Relaxed point defects in Ca14CdHgO16 (P4/mmm)

Each is one defect in a periodic cell, named by the atoms that it adds and removes. Nearby atoms may have rearranged, and its site needn't be the most stable one. Unless it was free, the lattice is the bulk crystal's, which may come from another functional.

Y in place of one Ca atom (Ca27Cd2Hg2O32Y, charge -1), loosely relaxed in r2SCAN:
64
Lattice="0 0 9.5824 9.5826 0 0 0 9.5826 0" pbc="T T T"
O 0.008 0.001 0.017
Ca 2.383 0.005 0.001
O 4.772 0.002 0.022
O 7.179 2.408 0.01
Ca 9.552 2.365 0
O 2.39 2.486 0.012
O 0.072 4.793 0.03
O 2.391 7.108 0.012
O 7.179 7.177 0.01
Ca 9.554 7.22 -0.001
O 4.709 4.793 0.074
O 2.214 4.793 2.301
Hg 4.815 4.793 2.251
O 2.376 0.001 2.388
Ca 4.79 0.001 2.408
O 7.194 0.002 2.396
Cd 9.568 0.002 2.407
O 4.78 2.23 2.385
Ca 2.41 2.396 2.422
Ca 7.16 2.411 2.406
O 9.578 2.386 2.399
O 7.342 4.793 2.38
Ca 9.561 4.793 2.425
Ca 2.408 7.19 2.421
Ca 7.159 7.174 2.406
O 9.579 7.201 2.4
O 4.778 7.355 2.391
O 4.773 4.792 4.366
Ca 2.38 0.002 4.8
O 4.778 0.002 4.785
Ca 7.188 0.001 4.8
O 9.581 0.002 4.784
O 2.395 2.418 4.803
Ca 4.793 2.412 4.8
O 7.177 2.407 4.799
Ca 9.57 2.381 4.801
O 0.019 4.794 4.792
Ca 2.422 4.793 4.799
Ca 7.154 4.792 4.808
O 2.393 7.169 4.802
Ca 4.79 7.174 4.807
O 7.174 7.179 4.799
Ca 9.569 7.207 4.801
Hg 4.799 4.796 6.951
O 2.36 0.002 7.204
Ca 4.793 0.003 7.182
O 7.21 0.003 7.195
Cd 9.568 0.002 7.184
O 4.782 2.168 7.228
Ca 2.424 2.405 7.183
Ca 7.147 2.425 7.192
O 9.58 2.374 7.192
O 7.401 4.791 7.247
Ca 9.567 4.794 7.17
Ca 2.422 7.183 7.183
Ca 7.144 7.161 7.192
O 9.579 7.213 7.192
O 4.778 7.421 7.236
O 2.157 4.793 7.355
Ca 7.191 0.002 9.581
Ca 4.804 2.377 9.564
Y 2.38 4.799 9.571
Ca 7.168 4.792 9.568
Ca 4.804 7.21 9.57

Y in place of one Ca atom (Ca27Cd2Hg2O32Y, charge +1), relaxed in r2SCAN:
64
Lattice="0 0 9.5824 9.5826 0 0 0 9.5826 0" pbc="T T T"
O 2.418 0 2.309
Ca 4.815 0.001 2.412
O 7.181 0 2.38
Cd 9.559 0.001 2.415
O 4.792 2.321 2.388
O 0.008 2.393 2.387
Ca 2.399 2.412 2.412
Ca 7.192 2.399 2.398
Ca 0 4.792 2.399
O 2.323 4.791 2.378
Hg 4.808 4.792 2.398
O 7.268 4.792 2.385
O 0.009 7.191 2.389
Ca 2.401 7.17 2.413
Ca 7.193 7.184 2.398
O 4.793 7.263 2.386
O 0.015 0 4.786
Ca 2.386 0.001 4.788
O 4.782 0 4.787
Ca 7.205 0.001 4.787
O 2.402 2.388 4.788
Ca 4.8 2.407 4.787
O 7.187 2.395 4.788
Ca 9.581 2.387 4.787
O 0.009 4.792 4.788
Ca 2.406 4.792 4.787
O 4.791 4.792 4.786
Ca 7.186 4.792 4.787
O 2.403 7.196 4.788
Ca 4.801 7.176 4.788
O 7.188 7.189 4.788
Ca 9.582 7.196 4.788
Ca 4.816 0.001 7.163
O 7.181 0 7.195
Cd 9.558 0 7.159
O 4.792 2.322 7.188
O 0.008 2.393 7.186
Ca 2.399 2.413 7.163
Ca 7.192 2.399 7.178
Ca 0.001 4.792 7.177
O 2.324 4.791 7.198
Hg 4.808 4.792 7.176
O 7.267 4.792 7.187
O 0.009 7.191 7.188
Ca 2.401 7.17 7.163
Ca 7.193 7.184 7.178
O 4.793 7.262 7.187
O 2.419 0 7.263
O 0.074 0 9.577
Y 2.387 0.001 9.578
O 4.7 0 9.578
Ca 7.217 0 9.578
O 2.4 2.314 9.578
Ca 4.813 2.421 9.578
O 7.186 2.387 9.579
Ca 9.565 2.401 9.578
O 0.017 4.791 9.579
Ca 2.405 4.792 9.579
O 4.782 4.791 9.579
Ca 7.184 4.792 9.579
Ca 4.814 7.162 9.579
O 7.186 7.196 9.579
Ca 9.566 7.181 9.579
O 2.4 7.27 9.579
